Relaxed crystal structures

CaAgGe2 (Pnma), relaxed in r2SCAN:
{"group": "Pnma", "cell": {"a": 6.954, "b": 4.386, "c": 11.198}, "sites": [["Ca", "4c", 0.1498, 0.25, 0.143], ["Ag", "4c", 0.1502, 0.25, 0.4366], ["Ge", "4c", 0.0293, 0.25, 0.6608], ["Ge", "4c", 0.1654, 0.25, 0.8642]]}

SrCdSb2 (P4/nmm), relaxed in r2SCAN:
{"group": "P4/nmm", "origin": 2, "cell": {"a": 4.499, "c": 11.858}, "sites": [["Sr", "2c", 0.25, 0.25, 0.2787], ["Cd", "2a", 0.75, 0.25, 0], ["Sb", "2b", 0.75, 0.25, 0.5], ["Sb", "2c", 0.25, 0.25, 0.8396]]}

AgSnTe2 (P4/mmm), relaxed in r2SCAN:
{"group": "P4/mmm", "cell": {"a": 4.311, "c": 6.044}, "sites": [["Ag", "1a", 0, 0, 0], ["Sn", "1d", 0.5, 0.5, 0.5], ["Te", "1b", 0, 0, 0.5], ["Te", "1c", 0.5, 0.5, 0]]}

Y2AgHg (Fm-3m), relaxed in r2SCAN:
{"group": "Fm-3m", "cell": {"a": 7.329}, "sites": [["Y", "8c", 0.25, 0.25, 0.25], ["Ag", "4a", 0, 0, 0], ["Hg", "4b", 0.5, 0.5, 0.5]]}
